Relaxed structures: amorphous Al50Mg25Zr16Si9 oxynitride with 15% N

A learned potential made each cell by melting and quenching, and DFT then relaxed it at 0 K.

A cell of the glass, with its volume free (Al21Mg10N9O50Si4Zr7), relaxed in r2SCAN+rVV10:
101
Lattice="10.5287 0 0 0 10.5287 0 0 0 10.5287" pbc="T T T"
Al 6.588 10.005 0.153
O 0.535 2.063 0.342
Al 5.682 4.625 0.527
Zr 1.552 8.045 0.511
O 3.479 1.714 0.923
Mg 9.182 8.469 0.899
Zr 1.642 0.576 0.996
O 3.394 6.991 1.035
Al 7.826 2.398 1.104
O 7.931 6.763 1.093
O 5.719 8.777 1.154
O 0.171 9.611 1.334
O 7.013 0.8 1.394
Mg 0.237 3.802 1.449
O 7.106 4.01 1.422
N 4.189 4.347 1.525
O 2.618 9.465 1.727
O 1.592 5.191 1.886
Si 3.147 5.628 1.943
Si 3.923 2.75 2.145
Al 6.862 7.782 2.056
O 9.221 2.272 2.161
O 9.588 5.025 2.373
Mg 4.162 8.657 2.363
Al 7.856 5.276 2.544
O 1.063 7.582 2.578
O 8.169 8.846 2.656
O 5.222 2.12 2.888
O 1.14 0.629 3.106
Al 6.201 0.689 3.064
Al 0.289 6.074 3.093
O 6.472 6.438 3.085
Al 1.248 9.286 3.111
O 2.672 2.854 3.172
O 3.453 6.196 3.49
O 5.358 9.754 3.543
Zr 9.383 0.969 3.64
Si 8.895 8.387 4.089
O 10.164 9.502 4.121
O 7.743 4.348 4.228
O 2.881 8.828 4.152
N 9.555 6.888 4.304
Mg 5.236 5.976 4.442
N 7.379 1.112 4.473
O 0.841 4.942 4.463
Zr 2.638 4.119 4.762
O 4.903 4.105 4.776
Mg 1.635 1.108 4.948
Mg 9.461 4.935 5.041
Al 2.938 7.275 5.04
Al 4.46 9.553 5.037
O 10.13 1.843 5.226
O 7.857 8.816 5.235
O 3.56 0.543 5.297
Zr 6.527 3.129 5.277
O 4.729 7.715 5.554
O 3.191 5.672 5.874
Al 7.343 10.359 5.897
Mg 10.395 7.384 6.121
N 2.392 2.645 6.18
N 1.882 7.714 6.499
O 5.658 9.982 6.478
O 0.921 0.078 6.642
Si 3.672 1.574 6.568
O 5.121 2.275 6.77
Al 9.992 1.068 6.869
O 9.533 5.764 6.929
N 7.03 4.161 7.126
N 8.489 0.14 7.287
Al 5.351 7.517 7.287
Al 7.835 5.814 7.398
Al 2.612 6.275 7.49
Al 1.764 3.28 7.793
Mg 4.848 4.103 7.834
O 1.399 5.001 7.77
N 7.122 7.45 7.784
O 3.462 0.575 7.885
O 10.116 8.301 7.945
Zr 1.537 9.198 7.851
O 0.161 2.361 8.002
O 4.382 6.082 7.962
Al 4.965 10.188 8.122
Al 8.424 9.013 8.178
O 4.444 8.565 8.431
O 3.235 3.225 8.703
Al 7.393 3.755 8.909
Zr 10.475 5.974 8.929
O 2.066 7.094 9.145
O 8.203 5.434 9.184
O 5.605 0.407 9.548
Al 10.1 2.699 9.605
O 5.79 3.511 9.644
Mg 4.343 1.977 9.68
Mg 4.167 7.059 9.726
O 1.748 9.793 9.831
O 8.358 2.583 9.885
Al 7.323 7.003 9.872
N 7.851 8.902 9.938
O 10.511 4.346 10.007
O 5.787 6.199 10.321
O 10.359 7.178 10.525

A cell of the glass, with its volume free (Al21Mg11N9O51Si4Zr7), relaxed in r2SCAN+rVV10:
103
Lattice="10.6942 0 0 0 10.6942 0 0 0 10.6942" pbc="T T T"
O 8.17 10.121 0.201
Al 9.865 10.548 0.222
Zr 7.561 8.126 0.321
Zr 2.136 8.363 0.383
O 9.668 1.542 0.653
Mg 7.952 2.431 0.66
Al 4.771 6.662 0.679
O 8.766 4.23 0.839
O 5.422 5.055 0.785
O 3.452 9.858 0.841
O 2.988 6.471 1.012
N 0.562 9.575 0.966
N 5.762 8.031 1.442
O 1.959 4.187 1.471
O 2.121 1.557 1.648
Zr 0.33 2.656 1.605
O 4.763 1.651 1.773
Al 3.394 2.792 1.833
O 8.795 7.772 1.813
Al 2.861 5.436 2.518
O 7.652 2.306 2.606
Zr 4.553 9.452 2.616
Zr 1.387 10.419 2.632
O 2.521 8.333 2.723
Mg 8.33 4.268 2.754
O 0.049 1.123 3.035
Al 6.037 1.667 2.951
O 10.219 3.799 3.051
Mg 6.242 7.021 3.143
O 3.518 3.798 3.319
O 4.428 6.054 3.266
O 6.035 10.639 3.344
Al 9.171 8.472 3.352
O 1.375 6.021 3.521
Mg 8.951 1.268 3.671
O 6.953 5.225 3.896
Si 1.53 7.688 3.885
N 0.225 8.72 3.876
O 8.603 10.092 3.878
O 3.171 10.567 3.868
Al 5.136 4.552 4.067
O 5.687 2.795 4.266
Al 0.218 4.774 4.331
O 5.168 8.38 4.257
N 7.876 7.651 4.454
O 9.391 5.432 4.872
Zr 6.87 9.459 4.973
Si 7.936 6.088 5.064
Mg 4.194 6.943 5.348
O 2.339 7.623 5.279
Mg 3.122 3.511 5.449
Al 2.992 0.308 5.548
N 1.063 3.667 5.511
Mg 10.386 9.849 5.476
O 1.265 0.804 5.598
O 9.553 1.62 5.642
O 6.816 0.786 5.794
N 4.601 4.933 5.783
Al 5.681 2.14 5.916
Si 0.425 2.16 5.991
N 3.927 1.768 6.319
O 8.645 9.718 6.52
O 7.295 5.931 6.56
Al 8.346 0.736 6.671
O 6.12 8.557 6.715
O 0.788 9.187 6.886
O 6.605 3.189 7.032
Al 5.93 4.84 7.005
Al 1.851 7.753 7.026
O 3.502 9.953 6.952
O 0.687 6.357 7.281
O 3.611 7.209 7.346
Mg 0.884 4.445 7.528
O 0.431 2.427 7.619
Mg 7.928 8.23 7.694
Al 3.742 0.802 7.885
Zr 4.888 8.804 8.233
O 8.131 1.217 8.282
Al 0.241 9.307 8.519
Al 7.492 2.825 8.555
Al 3.78 5.997 8.623
O 5.187 4.884 8.658
O 9.586 8.149 8.777
O 8.639 4.095 8.859
O 2.4 4.95 8.903
Al 0.143 6.875 8.888
O 4.927 0.109 9.014
O 2.531 1.103 9.08
Al 0.868 1.609 9.091
N 1.551 8.102 9.146
O 6.712 8.882 9.167
O 10.594 0.144 9.265
Mg 6.887 0.269 9.548
O 4.394 7.289 9.719
N 6.479 2.445 10.018
O 10.451 5.594 9.967
Si 8.898 5.074 10.137
O 7.871 6.334 10.111
O 0.856 2.946 10.214
Al 5.346 3.839 10.229
Al 2.184 4.07 10.385
Mg 3.83 0.951 10.665
O 3.705 3.148 10.672

A cell of the glass, with its volume free (Al21Mg11N9O49Si4Zr6), relaxed in r2SCAN+rVV10:
100
Lattice="10.4205 0 0 0 10.4205 0 0 0 10.4205" pbc="T T T"
N 5.364 1.357 0.086
O 8.058 3.528 0.054
Si 7.523 8.261 0.335
Al 2.403 6.193 0.637
Si 5.315 5.82 0.718
O 2.571 1.511 0.831
O 2.172 4.4 0.817
O 6.671 6.879 0.776
O 0.155 10.02 0.811
Mg 4.706 8.612 0.995
O 9.381 6.056 1.111
O 0.056 2.907 1.197
Al 1.688 9.345 1.305
O 1.408 7.558 1.392
Al 8.768 2.741 1.493
N 4.034 6.645 1.499
O 8.103 1.142 1.577
N 5.876 4.495 1.647
O 8.303 8.792 1.632
Mg 7.717 5.585 1.939
Mg 6.168 0.698 1.994
Al 9.243 10.244 1.994
Al 1.221 3.84 2.175
Al 0.052 6.78 2.242
O 5.544 9.387 2.497
Al 2.871 1.377 2.577
O 8.298 3.843 2.806
O 2.414 10.051 2.76
O 0.804 5.289 2.989
N 4.582 1.822 3.142
O 1.746 2.618 3.332
Zr 5.811 3.449 3.412
Al 3.933 6.362 3.372
O 9.928 0.253 3.49
O 7.62 5.96 3.829
O 10.3 7.513 3.804
O 4.318 4.747 4.09
Al 5.769 8.806 4.094
O 6.897 1.665 4.171
O 2.549 6.97 4.223
O 5.323 7.107 4.185
Si 8.594 4.489 4.385
Mg 2.601 8.935 4.403
Al 0.926 6.143 4.699
O 9.539 3.007 4.772
O 7.39 8.983 4.795
Al 0.942 3.03 4.916
Mg 8.668 7.348 4.865
Al 0.081 0.367 5.054
Zr 5.054 1.113 5.131
Al 6.257 5.918 5.128
O 9.656 5.455 5.161
N 4.437 9.626 5.163
N 7.108 4.022 5.25
O 1.776 4.519 5.386
Al 7.957 2.217 5.558
O 1.006 9.367 5.562
O 1.186 1.546 5.817
Al 3.588 4.432 5.781
O 4.046 2.674 5.935
O 9.101 0.667 6.192
Al 7.766 9.798 6.3
O 7.303 6.608 6.377
O 5.14 5.281 6.488
O 0.97 6.889 6.481
O 6.659 0.862 6.557
Si 0.526 8.412 6.818
O 9.244 8.411 6.787
Mg 4.897 8.953 7.003
O 8.423 2.982 7.228
Zr 7.009 4.545 7.384
Mg 1.763 0.687 7.538
O 3.082 4.583 7.569
O 6.814 8.93 7.574
Mg 4.102 2.925 7.848
Mg 1.307 5.444 7.797
Al 7.954 7.475 7.845
Al 9.213 1.597 7.866
O 4.023 7.659 7.979
N 1.164 9.159 8.193
O 4.372 0.028 8.28
O 5.998 2.877 8.286
Al 3.899 5.94 8.435
O 8.14 5.779 8.501
O 0.289 1.44 8.701
Zr 6.313 0.386 8.823
O 8.342 0.462 8.848
O 2.808 1.899 8.794
Al 2.59 8.237 8.922
O 0.341 4.231 8.95
N 2.29 6.492 9.32
Mg 9.935 9.71 9.412
O 8.546 8.134 9.483
N 5.165 5.176 9.565
Zr 1.29 2.813 9.901
Mg 9.279 5.07 9.882
Al 3.647 0.76 9.965
Zr 6.048 3.295 10.308
O 6.269 9.198 10.255
O 3.046 9.381 10.418

A cell of the glass, with its volume free (Al20Mg10N8O48Si3Zr7), relaxed in r2SCAN+rVV10:
96
Lattice="10.3544 0 0 0 10.3544 0 0 0 10.3544" pbc="T T T"
Mg 0.925 1.965 0.207
Al 5.349 3.746 0.17
Mg 1.089 5.001 0.24
Zr 4.006 1.162 0.649
Al 9.585 7.177 0.733
N 9.281 2.098 0.814
O 7.838 6.867 0.837
Al 1.375 9.155 0.796
O 2.014 0.479 0.947
Zr 3.784 6.646 1.012
Zr 6.307 8.417 0.988
N 9.926 8.973 1.018
O 4.599 9.608 0.952
O 3.871 3.137 1.146
Al 7.176 5.273 1.195
O 5.412 5.235 1.29
Zr 8.626 0.099 1.486
O 1.296 3.419 1.521
O 0.06 5.866 1.697
N 2.324 8.048 2.002
O 2.804 5.395 2.257
Zr 9.779 3.655 2.411
Al 2.817 3.648 2.455
O 4.944 7.635 2.531
O 7.407 8.995 2.524
N 8.022 4.515 2.553
O 4.541 0.976 2.835
Zr 3.713 9.315 2.958
O 7.28 1.428 3.078
Zr 1.305 6.466 3.31
O 9.429 0.17 3.443
Si 5.759 1.723 3.659
O 10.198 7.8 3.738
O 5.546 3.319 3.762
Mg 8.117 7.613 3.795
Al 6.932 4.404 4.007
Al 0.258 9.454 4.023
O 10.031 2.517 4.079
O 2.615 3.192 4.098
O 1.892 10.173 4.053
O 0.31 4.955 4.224
Al 8.581 1.483 4.352
Mg 4.957 6.937 4.476
N 6.781 6.13 4.62
Mg 1.563 1.816 4.864
O 2.852 6.312 4.869
N 4.15 8.873 4.975
O 5.865 1.026 5.144
O 7.905 3.3 5.13
Al 9.638 3.992 5.37
Mg 2.25 4.425 5.609
Al 2.497 9.531 5.696
O 8.396 8.015 5.776
O 0.394 9.435 5.843
O 8.655 1.034 6.046
Al 4.987 10.157 6.092
Al 7.609 6.377 6.204
O 0.636 3.264 6.318
O 9.007 5.255 6.445
N 3.152 0.705 6.479
Mg 6.985 2.156 6.507
Al 3.191 6.953 6.509
Si 9.661 8.504 6.671
O 4.779 6.537 7
O 2.413 8.403 7.104
O 3.167 3.416 7.184
O 2.145 5.796 7.417
O 10.344 7.241 7.375
Si 3.776 1.934 7.494
O 5.375 2.055 7.548
O 5.936 9.746 7.506
Al 9.199 0.79 7.676
O 9.051 9.414 7.896
Al 0.546 3.106 8.044
N 7.403 6.528 8.064
Al 9.148 5.762 8.193
Mg 7.258 8.597 8.318
Mg 2.116 10.201 8.309
O 0.412 1.335 8.365
O 7.944 1.767 8.454
Al 2.998 4.663 8.541
Al 5.628 6.173 8.499
Al 1.384 7.18 8.583
O 9.473 3.975 8.736
Mg 6.26 0.801 8.88
O 3.333 1.307 9.006
O 4.707 4.67 9.091
O 1.677 3.645 9.267
O 1.663 8.711 9.479
O 10.227 6.39 9.578
Al 8.373 2.923 9.763
O 2.519 6.12 9.801
O 5.252 7.27 9.896
O 7.152 4.121 10.193
O 7.238 9.757 10.162
O 5.724 1.956 10.343

A cell of the glass, with its volume free (Al21Mg10N9O50Si4Zr7), relaxed in r2SCAN+rVV10:
101
Lattice="10.5885 0 0 0 10.5885 0 0 0 10.5885" pbc="T T T"
Al 7.034 0.788 0.118
O 6.518 9.716 0.143
O 6.413 7.044 0.163
O 5.698 3.943 0.514
O 10.096 5.703 0.676
O 2.054 5.137 0.817
O 1.206 2.208 0.887
O 0.961 9.106 0.888
Al 6.931 8.401 1.148
O 3.796 0.383 1.171
O 8.665 7.947 1.325
O 3.369 7.957 1.299
Mg 8.05 3.449 1.437
Al 2.348 3.455 1.477
O 9.873 0.269 1.621
O 7.201 1.657 1.598
O 4.645 5.747 1.757
Si 9.102 6.401 1.777
O 7.875 5.434 2.118
Mg 2.649 9.624 2.069
Al 0.077 1.726 2.182
Al 1.017 5.703 2.175
Al 5.043 4.067 2.267
Si 3.74 6.935 2.483
Zr 10.263 9.016 2.52
Al 4.226 1.235 2.623
O 9.455 2.88 2.695
O 6.419 8.841 2.727
N 3.616 3.01 2.75
O 1.107 4.061 2.824
N 10.264 6.735 2.995
O 2.395 6.294 3.163
Mg 7.593 0.669 3.347
O 1.169 1.427 3.63
O 6.169 4.075 3.568
O 3.403 0.06 3.721
O 1.304 9.194 3.671
O 5.589 1.208 3.784
N 4.395 7.487 3.921
O 9.078 9.797 3.974
Mg 7.278 5.566 4.103
Si 5.842 8.312 4.153
Al 9.286 3.255 4.405
Zr 1.876 3.207 4.457
Al 1.789 0.024 4.646
O 8.987 4.949 4.838
Al 10.225 6.228 4.823
N 8.071 2.019 4.941
O 6.99 7.31 4.85
Al 4.611 0.264 5.129
Zr 6.288 2.774 5.164
N 5.775 9.5 5.345
O 1.189 5.43 5.423
Zr 2.943 6.74 5.374
O 0.074 2.923 5.498
Al 9.767 9.379 5.559
N 9.911 7.615 5.98
O 0.521 10.465 5.993
O 2.966 0.33 6.054
O 5.04 1.601 6.294
O 2.561 3.181 6.348
Mg 9.353 1.301 6.357
O 6.504 4.355 6.442
O 4.148 5.679 6.408
Zr 7.139 8.614 6.551
O 8.573 10.063 6.693
N 2.647 8.067 6.896
Mg 0.751 4.103 6.997
Al 3.671 2.155 7.256
Mg 8.055 4.388 7.639
Zr 2.071 9.894 7.646
Al 5.216 4.978 7.652
O 8.936 2.589 7.786
N 5.801 7.972 7.922
O 9.811 5.252 8.042
Zr 10.302 7.37 7.965
O 4.608 3.386 8.225
Al 4.026 7.641 8.19
O 2.823 1.242 8.568
O 8.479 7.686 8.626
O 0.487 9.137 8.737
O 6.645 5.331 8.829
O 1.266 3.884 9.023
Al 6.905 7.101 9.041
O 0.273 1.376 9.195
N 4.048 5.983 9.222
O 3.361 9.056 9.2
Si 9.372 2.087 9.251
O 1.159 6.41 9.32
Al 1.788 2.214 9.715
Al 10.407 4.869 9.708
Al 2.482 5.152 9.668
O 8.544 0.817 9.806
O 5.654 1.352 9.775
Al 4.871 2.862 9.891
O 9.291 3.435 10.209
Mg 4.626 10.252 10.17
Mg 2.042 8.012 10.31
Mg 10.322 10.268 10.279
O 3.22 3.18 10.435
Al 5.314 5.679 10.584

A cell of the glass, with its volume free (Al21Mg11N9O49Si4Zr6), relaxed in r2SCAN+rVV10:
100
Lattice="10.4758 0 0 0 10.4758 0 0 0 10.4758" pbc="T T T"
O 3.106 3.908 0.103
O 7.391 8.22 0.073
O 3.132 6.666 0.192
N 6.077 0.114 0.29
Al 3.759 2.275 0.314
Al 6.895 1.774 0.523
Si 1.419 6.778 0.52
Al 4.179 5.257 0.618
O 10.434 0.529 0.85
O 2.228 1.395 0.832
Zr 1.914 9.842 1.057
O 0.447 3.487 1.36
Mg 9.806 5.18 1.504
Al 0.667 1.847 1.938
O 4.377 2.17 1.986
N 1.123 6.574 2.136
Mg 7.727 8.322 2.065
O 7.971 4.421 2.192
O 6.27 6.719 2.209
O 7.061 1.56 2.253
O 3.75 9.634 2.294
O 3.873 5.044 2.409
Zr 5.334 0.487 2.54
O 8.824 6.738 2.621
Si 7.477 5.81 2.875
Mg 4.806 8 2.864
O 1.068 9.611 2.874
O 9.786 1.772 3.215
Al 2.431 5.97 3.19
Mg 8.115 2.807 3.283
Mg 3.23 3.252 3.256
Mg 0.092 7.901 3.335
O 6.347 9.182 3.322
O 1.769 1.989 3.458
O 8.961 9.147 3.621
Al 9.532 0.28 4.143
O 1.785 4.626 4.147
O 3.645 6.982 4.057
Mg 2.095 0.123 4.163
Mg 4.972 5.386 4.346
O 6.942 5.551 4.397
O 4.982 0.903 4.498
Al 0.497 2.468 4.701
Al 7.481 9.367 4.662
O 7.018 3.029 4.897
O 9.686 3.782 4.961
O 1.16 7.24 5.003
O 8.05 0.474 5.139
O 4.165 3.515 5.094
O 0.352 0.675 5.234
Al 5.528 2.354 5.447
Zr 0.502 5.437 5.585
O 9.047 6.271 5.818
O 2.838 0.014 5.925
Al 4.544 0.066 6.066
Zr 7.868 4.453 6.053
O 4.759 8.794 6.107
O 4.842 6.021 6.161
Zr 3.15 7.311 6.161
O 7.362 8.565 6.198
N 1.371 2.936 6.433
Al 3.008 3.928 6.49
O 2.231 5.524 6.694
Mg 1.398 0.748 6.883
N 5.574 1.322 6.994
Al 8.378 7.378 7
Mg 7.742 0.912 7.06
Al 5.814 8.028 7.3
O 9.359 2.126 7.478
Si 0.14 3.147 7.601
N 6.655 3.941 7.636
O 9.966 4.685 7.597
Al 5.354 5.429 7.819
O 2.052 8.107 7.781
O 4.088 3.977 7.887
N 6.952 6.722 7.958
O 9.764 7.487 8.147
O 4.337 7.117 8.183
Al 5.227 2.63 8.309
O 0.585 10.389 8.395
Al 0.579 8.664 8.604
O 5.81 9.3 8.603
N 8.272 10.316 8.849
Al 9.846 5.874 8.971
O 0.712 2.82 9.104
O 3.955 1.468 9.187
Al 3.099 7.826 9.239
Zr 9.714 1.076 9.531
Al 4.698 10.402 9.505
Mg 7.306 3.992 9.619
Si 7.055 9.624 9.714
Al 7.027 6.644 9.796
O 8.447 5.587 10.028
O 3.463 9.348 10.02
O 5.72 2.838 10.147
O 5.637 5.545 10.078
N 0.724 5.554 10.066
O 8.338 2.436 10.27
N 1.101 8.293 10.319
Al 1.339 3.881 10.381
